Relaxed structures from a DFT study of interstitial H in amorphous In-Zn oxide (In:Zn = 2:1)

They can include metastable forms and reference structures, such as a clean host or a free molecule. Learned potentials proposed many of the starting structures, and made any amorphous part.

A periodic cell (HIn48O96Zn24, charge +1), relaxed in HSE06:
169
Lattice="13.0218 0 0 0 13.0218 0 0 0 13.0218" pbc="T T T"
Zn 5.666 10.914 0.066
O 3.658 4.807 0.188
O 2.676 1.099 0.338
In 0.03 7.627 0.275
O 2.187 7.699 0.446
O 10.947 8.07 0.521
O 5.098 2.063 0.613
O 2.489 10.969 0.559
Zn 10.225 6.233 0.711
Zn 12.858 4.668 0.774
Zn 3.255 9.292 0.946
O 0.34 12.815 0.888
In 6.978 2.778 0.962
In 5.737 5.924 0.98
Zn 7.19 8.803 0.966
In 3.193 3.003 1.104
O 0.997 3.218 1.128
O 10.889 4.249 1.06
O 6.517 12.29 1.193
O 5.184 9.421 1.316
O 10.163 0.104 1.432
O 7.548 6.957 1.43
O 11.492 10.455 1.485
In 8.511 11.807 1.492
In 2.357 12.585 1.815
O 0.34 6.319 1.925
O 8.499 9.825 2.12
In 2.365 6.797 2.382
In 10.536 8.854 2.427
In 12.088 12.165 2.38
O 6.175 4.32 2.465
O 4.44 6.644 2.598
O 7.659 1.88 2.707
O 10.429 6.463 2.685
O 2.69 8.9 2.934
O 3.009 3.967 2.95
Zn 9.434 0.981 3.106
In 10.497 4.305 3.123
O 3.77 0.019 3.185
In 5.828 12.581 3.155
In 4.859 8.763 3.311
O 1.028 11.682 3.323
In 8.346 6.778 3.404
O 12.32 8.679 3.648
O 8.042 12.32 3.698
O 1.012 1.51 3.82
In 4.645 4.844 3.796
In 1.268 3.561 3.95
In 12.561 6.618 3.915
O 5.741 10.604 3.93
O 10.402 2.448 4.026
O 8.645 4.829 3.989
O 6.783 8.056 4
O 11.189 12.977 3.971
O 12.389 4.527 4.095
In 1.092 9.764 4.072
In 7.286 3.297 4.156
O 9.467 8.457 4.195
O 1.689 6.423 4.298
In 7.89 10.064 4.261
Zn 12.219 1.548 4.432
Zn 2.318 0.109 4.616
O 5.391 3.389 5.236
O 5.721 12.917 5.288
O 4.748 6.081 5.464
O 4.344 8.751 5.462
Zn 7.677 0.127 5.58
In 11.023 8.907 5.598
O 9.48 10.69 5.571
Zn 10.963 11.946 5.582
O 8.039 2.107 5.702
O 12.345 10.548 5.714
O 11.583 6.786 5.828
In 2.833 7.249 5.809
Zn 4.899 1.551 5.901
O 1.532 4.167 5.901
O 1.391 8.796 5.909
In 4.798 10.896 5.854
O 2.72 11.492 5.943
In 6.206 7.757 6.002
O 3.008 1.217 6.117
In 10.11 2.425 6.203
O 12.282 2.489 6.208
O 6.827 9.819 6.412
In 12.555 4.684 6.512
O 7.874 6.642 6.544
O 10.731 0.398 6.772
Zn 2.065 2.668 6.925
Zn 9.828 6.488 6.871
O 10.453 4.454 6.96
In 4.775 4.709 7.021
In 0.959 10.556 7.033
O 9.923 8.643 7.398
In 8.553 10.473 7.442
O 7.993 12.588 7.444
Zn 12.653 1.045 7.457
Zn 7.323 2.683 7.52
Zn 2.826 12.847 7.482
O 3.134 6.203 7.634
O 5.798 1.49 7.694
H 1.858 8.517 7.713
O 0.852 12.511 7.814
O 4.808 11.208 8.033
O 3.604 3.402 8.089
O 6.522 4.412 8.087
O 5.641 7.633 8.109
O 9.138 2.274 8.178
O 0.327 5.249 8.35
O 2.262 9.049 8.415
In 7.3 6.314 8.535
In 9.755 0.212 8.644
O 1.103 2.218 8.567
Zn 5.796 9.538 8.56
In 6.27 12.681 8.685
O 12.726 10.242 8.831
In 9.727 4.13 8.954
O 9.402 6.199 8.955
O 9.859 11.055 9.021
In 2.224 4.654 9.09
In 10.942 9.176 9.087
Zn 4.8 2.152 9.192
In 3.733 7.448 9.2
O 3.534 0.133 9.267
O 11.717 0.823 9.271
O 7.14 10.728 9.279
In 12.977 12.206 9.748
O 12.17 7.691 9.871
Zn 2.336 1.509 9.966
In 0.847 8.932 10.131
In 3.711 11.152 10.062
In 12.693 2.495 10.168
O 4.558 9.153 10.173
O 11.272 4.041 10.324
O 3.924 5.467 10.263
In 12.681 5.711 10.29
O 6.184 0.98 10.398
O 8.455 3.635 10.548
O 7.271 6.924 10.547
O 1.959 7.213 10.486
O 9.026 0.198 10.632
O 1.684 10.949 10.554
O 1.065 4.034 10.739
Zn 9.329 7.139 10.766
In 8.44 10.768 10.841
Zn 7.867 1.79 10.938
O 3.871 2.458 10.895
O 9.797 9.034 10.899
O 0.885 0.804 11.035
Zn 6.014 8.273 11.35
Zn 7.612 5.183 11.439
Zn 4.663 4.119 11.571
O 11.914 11.767 11.599
O 4.657 11.862 11.756
In 4.641 0.845 12.049
In 3.101 6.447 12.044
O 9.431 5.695 12.099
O 0.042 9.342 12.143
O 11.596 1.974 12.154
In 10.097 3.604 12.183
O 7.034 9.711 12.205
In 10.358 0.25 12.293
O 12.586 5.906 12.337
O 4.979 7.18 12.528
In 10.985 9.938 12.478
In 0.823 11.284 12.473
O 6.358 4.387 12.609
O 9.357 11.333 12.6
O 8.614 2.164 12.794
In 0.572 1.617 12.955

A periodic cell (HIn48O96Zn24, charge -1), relaxed in r2SCAN:
169
Lattice="13.0218 0 0 0 13.0218 0 0 0 13.0218" pbc="T T T"
Zn 5.641 10.856 0.046
In 0.668 1.781 0.126
O 5.389 2.081 0.089
O 3.818 4.649 0.264
In 13.016 7.588 0.32
O 2.719 1.329 0.488
O 2.227 7.62 0.469
O 10.883 8.051 0.571
In 7.192 2.679 0.837
Zn 9.833 6.33 0.828
O 2.613 11.133 0.788
Zn 12.638 4.712 0.895
In 5.772 5.838 1.045
Zn 7.182 8.746 1.012
Zn 3.159 9.325 1.002
O 10.625 4.364 1.102
O 6.545 12.253 1.119
O 0.457 12.932 1.08
O 5.162 9.355 1.266
O 10.185 0.107 1.502
In 3.903 2.808 1.473
O 7.674 6.883 1.477
In 8.531 11.778 1.486
O 0.485 3.217 1.604
O 11.46 10.469 1.563
O 0.28 6.344 2.001
In 2.55 12.855 2.048
O 8.478 9.801 2.151
O 5.878 4.058 2.433
In 2.367 6.691 2.411
In 12.089 12.195 2.449
In 10.512 8.846 2.496
O 7.685 1.815 2.647
O 4.485 6.648 2.639
O 4.337 1.115 2.72
O 10.375 6.489 2.814
O 2.909 4.159 2.86
O 2.639 8.866 2.945
In 5.893 12.768 3.084
Zn 9.452 0.914 3.203
In 10.423 4.31 3.182
In 4.811 8.81 3.293
O 0.831 11.636 3.533
In 8.332 6.789 3.59
H 3.25 12.15 3.608
In 1.137 3.48 3.706
O 8.039 12.348 3.716
O 1.008 1.375 3.835
O 12.263 8.708 3.76
O 5.686 10.703 3.834
O 8.477 4.756 3.912
In 4.523 4.873 3.89
In 12.546 6.637 4
O 6.738 8.095 3.968
O 10.41 2.429 4.057
In 7.138 3.201 4.102
O 11.133 12.956 4.073
O 12.299 4.548 4.184
In 1.085 9.729 4.181
O 9.421 8.494 4.292
In 7.869 10.119 4.283
O 1.677 6.476 4.359
Zn 12.225 1.498 4.483
Zn 2.027 12.891 4.757
O 5.313 3.396 5.275
O 5.68 12.938 5.263
O 4.742 6.134 5.518
O 4.321 8.796 5.454
Zn 7.638 0.105 5.608
O 9.524 10.735 5.599
O 8.006 2.083 5.666
O 1.532 4.062 5.723
In 11.014 8.935 5.677
Zn 11.074 11.916 5.697
Zn 4.774 1.539 5.834
In 4.787 10.926 5.811
O 11.572 6.812 5.917
In 2.8 7.287 5.914
In 6.189 7.804 5.985
O 1.347 8.742 5.992
O 12.364 10.51 6.002
O 2.911 1.107 6.101
O 2.674 11.401 6.058
In 10.102 2.384 6.211
O 12.312 2.422 6.255
O 6.874 9.858 6.304
O 7.899 6.636 6.445
In 12.605 4.616 6.488
O 10.749 0.393 6.834
Zn 2.019 2.633 6.848
O 10.462 4.415 6.93
Zn 9.855 6.48 6.875
In 4.784 4.749 7.065
In 1.069 10.377 7.283
O 7.986 12.587 7.448
Zn 12.687 0.999 7.534
Zn 7.294 2.645 7.483
O 9.873 8.634 7.475
In 8.567 10.469 7.458
Zn 2.79 12.807 7.526
O 5.755 1.464 7.615
O 3.134 6.181 7.7
O 0.853 12.472 7.94
O 3.594 3.365 7.991
O 4.872 11.109 7.987
O 6.557 4.393 8.087
O 5.652 7.618 8.069
O 9.097 2.252 8.183
O 0.374 5.174 8.349
In 7.331 6.324 8.483
O 1.162 2.227 8.604
Zn 5.832 9.473 8.639
In 6.221 12.632 8.642
In 9.776 0.193 8.679
O 2.431 9.384 8.747
In 9.753 4.112 8.932
O 9.432 6.193 8.913
O 12.739 10.251 9.034
O 9.895 11.065 9.04
Zn 4.815 2.191 9.095
In 2.273 4.545 9.146
In 10.974 9.18 9.125
In 3.642 7.507 9.222
O 3.573 0.013 9.28
O 7.189 10.669 9.264
O 11.738 0.842 9.356
In 3.593 10.934 9.936
In 13.002 12.226 9.913
Zn 2.352 1.388 9.96
O 12.202 7.702 9.982
O 6.265 0.95 10.293
In 12.749 2.499 10.265
O 11.308 4.065 10.301
O 3.96 5.356 10.317
In 12.768 5.726 10.313
In 0.906 8.975 10.291
O 4.676 9.034 10.254
O 8.475 3.647 10.548
O 7.327 6.949 10.497
O 9.049 0.162 10.648
O 1.952 7.159 10.563
Zn 9.398 7.17 10.729
Zn 7.928 1.784 10.842
O 3.891 2.391 10.766
O 1.103 4.051 10.828
O 1.654 11.059 10.792
O 9.833 9.056 10.94
In 8.461 10.785 10.865
O 0.941 0.877 11.174
Zn 7.631 5.234 11.394
Zn 6.076 8.213 11.408
O 4.68 11.702 11.619
Zn 4.747 3.911 11.697
In 4.691 0.693 11.804
O 11.95 11.836 11.778
O 9.45 5.761 12.055
In 3.172 6.304 12.095
O 11.682 2.07 12.233
In 10.159 3.688 12.157
O 7.088 9.667 12.249
O 0.107 9.386 12.32
In 10.377 0.339 12.36
O 12.601 5.848 12.381
O 5.072 7.063 12.547
In 11.016 9.962 12.55
O 9.383 11.36 12.622
O 8.811 2.053 12.691
O 6.57 4.393 12.693
In 0.894 11.387 12.707

A periodic cell (HIn48O96Zn24, charge -1), relaxed in HSE06:
169
Lattice="13.0218 0 0 0 13.0218 0 0 0 13.0218" pbc="T T T"
Zn 5.668 10.853 0.034
O 5.387 2.035 0.099
In 0.617 1.773 0.187
O 3.809 4.652 0.273
In 0.01 7.598 0.308
O 2.231 7.638 0.473
O 2.643 1.389 0.585
O 10.91 8.061 0.572
In 7.186 2.668 0.815
Zn 9.877 6.327 0.81
O 2.599 11.152 0.785
Zn 12.638 4.742 0.91
In 5.744 5.818 1.041
Zn 7.168 8.742 1.014
Zn 3.165 9.353 1.013
O 10.628 4.364 1.103
O 6.582 12.224 1.122
O 0.433 12.907 1.096
O 5.157 9.364 1.28
O 10.175 0.093 1.481
In 3.924 2.788 1.488
O 7.623 6.875 1.474
In 8.558 11.748 1.48
O 0.429 3.227 1.634
O 11.404 10.477 1.582
O 0.288 6.383 2.007
In 2.575 12.869 2.029
O 8.473 9.788 2.159
O 5.864 4.068 2.438
In 2.357 6.761 2.422
In 10.519 8.827 2.501
In 12.089 12.171 2.469
O 7.736 1.888 2.627
O 4.455 6.641 2.639
O 4.394 1.067 2.691
O 10.355 6.496 2.786
O 2.929 4.066 2.901
O 2.648 8.892 2.96
In 5.905 12.717 3.08
Zn 9.46 0.936 3.169
In 10.418 4.319 3.182
In 4.823 8.8 3.3
In 8.322 6.796 3.542
O 0.783 11.612 3.587
H 3.201 12.155 3.584
In 1.123 3.468 3.705
O 8.027 12.349 3.702
O 12.266 8.695 3.766
O 5.685 10.685 3.849
O 0.975 1.38 3.857
O 8.48 4.78 3.914
In 4.508 4.869 3.885
In 12.563 6.636 4.016
O 6.736 8.081 3.98
O 10.404 2.447 4.068
In 7.148 3.224 4.092
O 11.116 12.955 4.061
O 12.288 4.565 4.175
In 1.08 9.719 4.195
O 9.42 8.481 4.28
In 7.87 10.107 4.285
O 1.689 6.496 4.361
Zn 12.196 1.501 4.496
Zn 1.999 12.896 4.758
O 5.328 3.402 5.263
O 5.675 12.916 5.259
O 4.729 6.126 5.511
O 4.335 8.788 5.455
Zn 7.632 0.114 5.594
O 9.512 10.715 5.589
O 8.007 2.095 5.655
O 1.491 4.056 5.717
In 10.999 8.921 5.676
Zn 11.058 11.906 5.687
Zn 4.775 1.531 5.805
In 4.779 10.921 5.813
O 11.559 6.814 5.906
In 2.811 7.3 5.913
In 6.198 7.802 5.994
O 1.371 8.76 5.998
O 12.332 10.484 6.042
O 2.908 1.119 6.1
O 2.68 11.406 6.06
In 10.095 2.38 6.219
O 12.29 2.422 6.273
O 6.885 9.848 6.306
In 12.591 4.6 6.493
O 7.885 6.641 6.48
O 10.75 0.389 6.836
Zn 2.009 2.64 6.852
O 10.464 4.406 6.942
Zn 9.846 6.474 6.884
In 4.782 4.758 7.051
In 1.058 10.384 7.286
O 8.006 12.579 7.433
Zn 7.291 2.652 7.47
O 9.889 8.641 7.486
In 8.579 10.463 7.452
Zn 2.777 12.816 7.521
Zn 12.683 1.004 7.556
O 5.756 1.458 7.6
O 3.142 6.216 7.702
O 0.847 12.459 7.945
O 3.575 3.404 7.982
O 4.888 11.127 7.979
O 6.535 4.399 8.078
O 5.654 7.623 8.071
O 9.097 2.252 8.183
O 0.369 5.184 8.341
In 7.318 6.314 8.49
O 1.164 2.209 8.617
Zn 5.838 9.486 8.629
In 6.252 12.626 8.6
In 9.794 0.182 8.675
O 2.428 9.418 8.753
In 9.766 4.105 8.937
O 9.419 6.173 8.914
Zn 4.774 2.184 9.039
O 9.894 11.056 9.035
In 2.265 4.585 9.136
In 10.992 9.18 9.124
O 12.742 10.256 9.054
In 3.632 7.547 9.211
O 3.56 0.013 9.282
O 7.211 10.668 9.257
O 11.752 0.836 9.369
In 3.593 10.95 9.936
In 13.01 12.228 9.92
Zn 2.349 1.385 10.002
O 12.231 7.701 9.967
O 6.332 0.917 10.25
O 4.68 9.052 10.238
In 12.762 2.493 10.281
O 11.313 4.051 10.308
O 3.929 5.351 10.332
In 12.75 5.719 10.305
In 0.91 8.991 10.298
O 8.492 3.652 10.541
O 7.321 6.925 10.495
O 9.102 0.173 10.643
O 1.996 7.216 10.578
Zn 9.381 7.16 10.72
Zn 7.981 1.782 10.813
O 3.939 2.357 10.754
O 1.096 4.067 10.794
O 1.658 11.072 10.799
O 9.858 9.043 10.935
In 8.478 10.743 10.853
O 0.933 0.892 11.213
Zn 7.636 5.216 11.412
Zn 6.066 8.199 11.395
O 4.684 11.707 11.617
In 4.818 0.684 11.731
Zn 4.7 3.918 11.69
O 11.956 11.834 11.782
O 9.457 5.752 12.055
In 3.178 6.322 12.102
O 11.674 2.065 12.243
In 10.161 3.68 12.163
O 7.092 9.647 12.237
O 0.109 9.4 12.33
In 10.385 0.327 12.355
O 12.637 5.862 12.375
O 5.069 7.06 12.555
In 11.025 9.966 12.558
O 9.384 11.342 12.599
O 8.81 2.066 12.683
O 6.548 4.374 12.691
In 0.894 11.404 12.701

A periodic cell (HIn48O96Zn24, charge -1), relaxed in r2SCAN:
169
Lattice="13.0218 0 0 0 13.0218 0 0 0 13.0218" pbc="T T T"
O 3.627 4.809 0.213
In 0.011 7.54 0.285
O 2.196 7.57 0.334
O 2.698 1.035 0.359
O 5.104 2.052 0.578
O 10.912 8.026 0.575
O 2.453 10.846 0.729
Zn 12.784 4.612 0.755
Zn 9.869 6.335 0.841
Zn 3.262 9.137 0.908
O 0.362 12.813 0.94
In 6.989 2.752 0.965
In 5.884 5.924 1.011
Zn 7.256 8.757 0.988
In 3.209 2.965 1.096
O 10.804 4.34 1.105
O 6.416 12.28 1.068
O 0.991 3.212 1.157
O 5.22 9.35 1.279
O 10.19 0.076 1.447
In 8.441 11.792 1.405
O 7.785 6.908 1.478
O 11.65 10.43 1.452
O 0.367 6.209 1.9
In 2.403 12.549 1.899
O 8.575 9.788 2.09
In 2.483 6.459 2.234
In 12.069 12.176 2.421
O 6.253 4.268 2.459
In 10.641 8.896 2.489
O 4.591 6.591 2.59
O 7.607 1.805 2.717
O 10.448 6.538 2.833
O 2.701 8.527 2.781
O 3.017 4.096 2.884
Zn 9.406 0.902 3.138
In 5.861 12.658 3.117
O 3.818 0.239 3.202
In 10.512 4.322 3.174
In 4.81 8.812 3.291
O 0.979 11.8 3.412
O 8.041 12.319 3.45
In 8.451 6.843 3.64
O 12.475 8.722 3.672
H 3.26 10.644 3.747
O 1.023 1.557 3.84
In 4.73 4.82 3.803
In 12.686 6.634 3.885
O 5.815 10.624 3.902
O 10.396 2.418 4.012
In 1.306 3.609 3.96
O 6.836 8.109 3.976
In 1.513 9.838 3.973
O 11.151 12.948 4.047
O 12.4 4.535 4.14
O 8.661 4.817 4.063
In 7.333 3.232 4.186
O 1.762 6.268 4.249
In 7.913 10.137 4.21
O 9.6 8.689 4.339
Zn 12.229 1.522 4.433
Zn 2.292 0.121 4.644
O 5.417 3.351 5.241
O 5.825 12.892 5.304
O 4.319 8.734 5.435
O 4.778 6.072 5.469
In 11.336 8.819 5.641
O 9.039 11.269 5.63
O 8.06 1.984 5.713
Zn 10.91 11.913 5.674
Zn 7.796 12.97 5.699
O 11.664 6.735 5.848
In 2.778 7.231 5.788
O 1.36 8.792 5.809
In 4.767 10.911 5.803
Zn 4.946 1.495 5.913
O 1.576 4.144 5.935
In 6.189 7.762 5.963
O 12.26 10.599 5.984
O 2.708 11.532 6.016
O 3.043 1.217 6.119
In 10.12 2.388 6.211
O 12.297 2.448 6.223
O 7.938 6.663 6.428
In 12.57 4.645 6.5
O 6.769 9.776 6.5
O 10.725 0.394 6.842
Zn 9.872 6.503 6.843
O 10.447 4.451 6.927
Zn 2.089 2.642 6.95
In 4.798 4.706 7.035
In 1.069 10.441 7.135
O 9.945 8.741 7.302
Zn 12.662 0.987 7.48
Zn 7.331 2.586 7.536
In 8.489 10.513 7.503
Zn 2.808 12.857 7.509
O 3.113 6.193 7.611
O 5.752 1.505 7.745
O 7.919 12.67 7.683
O 0.858 12.487 7.873
O 6.599 4.391 8.033
O 4.813 11.163 8.003
O 3.624 3.403 8.105
O 5.633 7.568 8.051
O 9.147 2.285 8.194
O 0.324 5.207 8.339
In 7.327 6.319 8.464
Zn 5.815 9.497 8.5
O 1.13 2.193 8.575
O 2.408 9.425 8.613
In 9.742 0.227 8.72
In 6.14 12.664 8.8
In 9.723 4.144 8.937
O 9.439 6.239 8.898
O 12.707 10.25 8.9
In 3.623 7.608 9.046
In 2.249 4.676 9.102
In 10.93 9.185 9.063
O 9.839 11.055 9.075
Zn 4.804 2.206 9.247
O 3.574 0.084 9.271
O 11.714 0.832 9.324
O 7.105 10.665 9.329
O 12.165 7.686 9.827
In 12.99 12.204 9.824
In 3.572 10.974 9.919
Zn 2.363 1.455 9.96
In 0.867 8.949 10.121
In 12.714 2.517 10.178
O 4.643 9.058 10.191
O 11.262 4.056 10.318
O 3.988 5.394 10.25
In 12.7 5.724 10.273
O 1.946 7.151 10.372
O 6.178 0.996 10.482
O 8.447 3.641 10.543
O 7.306 6.911 10.491
O 9.025 0.218 10.71
Zn 9.36 7.118 10.749
O 1.613 11.017 10.72
O 1.084 4.054 10.752
O 3.849 2.411 10.938
O 9.797 8.999 10.898
In 8.432 10.745 10.859
O 0.888 0.856 11.043
Zn 7.869 1.804 10.978
Zn 6.063 8.234 11.315
Zn 7.574 5.181 11.386
Zn 4.664 4.06 11.612
O 4.602 11.739 11.645
O 11.902 11.76 11.667
In 3.196 6.431 11.934
In 4.625 0.728 12.07
O 9.38 5.718 12.109
O 0.025 9.257 12.144
O 11.615 2.025 12.2
In 10.109 3.661 12.201
O 7.07 9.653 12.233
In 10.398 0.262 12.33
O 12.537 5.842 12.315
O 5.081 7.128 12.537
In 10.975 9.882 12.489
O 6.373 4.372 12.608
In 0.773 11.19 12.628
O 9.373 11.304 12.606
O 8.649 2.178 12.817
In 0.593 1.594 12.976
Zn 5.601 10.825 13.013

A periodic cell (HIn48O96Zn24, charge -1), relaxed in HSE06:
169
Lattice="13.0218 0 0 0 13.0218 0 0 0 13.0218" pbc="T T T"
O 3.582 4.777 0.166
O 2.695 1.018 0.316
In 0.016 7.55 0.33
O 2.188 7.59 0.404
O 5.033 2.107 0.463
O 10.927 8.014 0.573
O 2.523 10.837 0.659
Zn 12.812 4.617 0.764
Zn 9.911 6.304 0.814
Zn 3.316 9.133 0.931
O 0.414 12.752 0.941
In 6.87 2.778 1.004
In 5.806 5.942 0.97
Zn 7.253 8.768 0.957
In 3.163 2.96 1.097
O 0.999 3.187 1.073
O 10.846 4.301 1.108
O 6.481 12.266 1.077
O 5.265 9.372 1.268
O 10.245 0.036 1.418
O 7.69 6.912 1.433
In 8.492 11.787 1.368
O 11.639 10.398 1.487
In 2.567 12.512 1.821
O 0.363 6.233 1.953
O 8.588 9.784 2.057
In 2.454 6.599 2.317
O 6.247 4.32 2.448
In 10.579 8.849 2.486
In 12.229 12.065 2.47
O 4.549 6.587 2.567
O 7.174 1.694 2.783
O 10.323 6.488 2.778
O 3.019 4.078 2.892
O 2.799 8.634 2.869
O 3.895 0.391 3.1
In 5.986 12.824 3.102
Zn 9.58 0.749 3.183
In 10.48 4.302 3.162
In 4.931 8.853 3.273
H 3.62 10.882 3.438
O 1.18 11.891 3.424
O 8.198 12.342 3.411
In 8.356 6.78 3.537
O 12.242 8.638 3.736
O 1.002 1.735 3.799
In 4.72 4.835 3.78
In 12.663 6.656 3.943
O 5.951 10.678 3.903
O 10.349 2.376 3.986
In 1.299 3.767 3.983
O 8.611 4.759 4.027
O 6.805 8.053 3.992
O 12.345 4.568 4.144
O 11.312 12.899 4.057
In 7.285 3.184 4.19
In 2.094 10.152 4.21
In 7.976 10.167 4.171
O 1.744 6.261 4.289
O 9.479 8.641 4.333
Zn 12.239 1.578 4.428
Zn 2.342 0.411 4.45
O 5.392 3.378 5.246
O 5.869 12.918 5.3
O 4.746 6.087 5.449
O 4.352 8.784 5.391
In 11.2 8.785 5.629
O 8.056 2.003 5.733
O 1.425 8.861 5.725
O 9.023 11.275 5.655
Zn 10.921 11.903 5.707
In 2.805 7.283 5.777
In 4.936 10.944 5.828
Zn 7.815 12.99 5.768
Zn 4.949 1.505 5.922
O 11.614 6.711 5.909
O 1.503 4.147 5.978
In 6.194 7.763 5.982
O 2.811 11.383 5.959
O 3.034 1.182 6.096
O 12.158 10.512 6.112
In 10.099 2.379 6.231
O 12.248 2.447 6.223
In 12.519 4.647 6.54
O 7.878 6.616 6.494
O 6.754 9.766 6.557
O 10.689 0.392 6.857
Zn 2.065 2.619 6.93
Zn 9.814 6.452 6.87
O 10.42 4.416 6.965
In 4.769 4.739 7.014
In 0.999 10.365 7.161
O 9.877 8.741 7.345
Zn 2.791 12.762 7.424
Zn 12.639 0.967 7.481
In 8.486 10.516 7.53
Zn 7.32 2.603 7.559
O 3.091 6.236 7.59
O 5.752 1.489 7.746
O 7.923 12.666 7.735
O 0.848 12.42 7.816
O 4.842 11.197 8.018
O 3.579 3.431 8.052
O 6.516 4.377 8.074
O 5.605 7.555 8.057
O 9.134 2.278 8.213
O 0.303 5.228 8.351
O 1.074 2.146 8.533
In 7.274 6.289 8.504
Zn 5.808 9.497 8.513
O 2.366 9.397 8.611
In 9.738 0.227 8.762
In 6.15 12.667 8.842
O 9.389 6.183 8.919
O 12.69 10.236 8.947
In 9.723 4.112 8.982
In 2.227 4.699 9.073
In 3.602 7.596 9.07
In 10.923 9.173 9.061
O 9.83 11.049 9.109
O 3.508 0.045 9.22
Zn 4.79 2.252 9.184
O 11.727 0.793 9.327
O 7.118 10.653 9.342
O 12.158 7.67 9.823
In 13.017 12.19 9.81
Zn 2.334 1.434 9.899
In 3.565 10.979 9.907
In 0.849 8.935 10.138
In 12.709 2.496 10.182
O 3.928 5.424 10.236
O 4.622 9.073 10.164
O 11.266 4.031 10.349
In 12.685 5.709 10.288
O 1.938 7.177 10.408
O 6.188 0.994 10.486
O 7.284 6.885 10.517
O 8.464 3.61 10.584
O 1.073 4.035 10.696
Zn 9.341 7.089 10.745
O 1.618 11.004 10.707
O 9.094 0.291 10.763
O 3.829 2.411 10.843
O 9.825 8.961 10.907
In 8.443 10.648 10.862
O 0.878 0.849 11.029
Zn 7.866 1.786 11.075
Zn 6.014 8.215 11.314
Zn 7.592 5.149 11.425
Zn 4.61 4.056 11.598
O 4.608 11.766 11.618
O 11.948 11.724 11.667
In 4.583 0.757 11.991
In 3.12 6.411 11.964
O 9.406 5.686 12.111
O 11.612 1.989 12.207
In 10.092 3.607 12.241
O 0.043 9.247 12.169
O 7.055 9.638 12.201
In 10.489 0.182 12.321
O 12.637 5.861 12.325
O 4.977 7.167 12.536
In 11.005 9.863 12.505
O 6.315 4.408 12.595
In 0.816 11.166 12.614
O 9.4 11.261 12.569
O 8.555 2.271 12.932
In 0.589 1.536 12.978
Zn 5.634 10.872 12.995
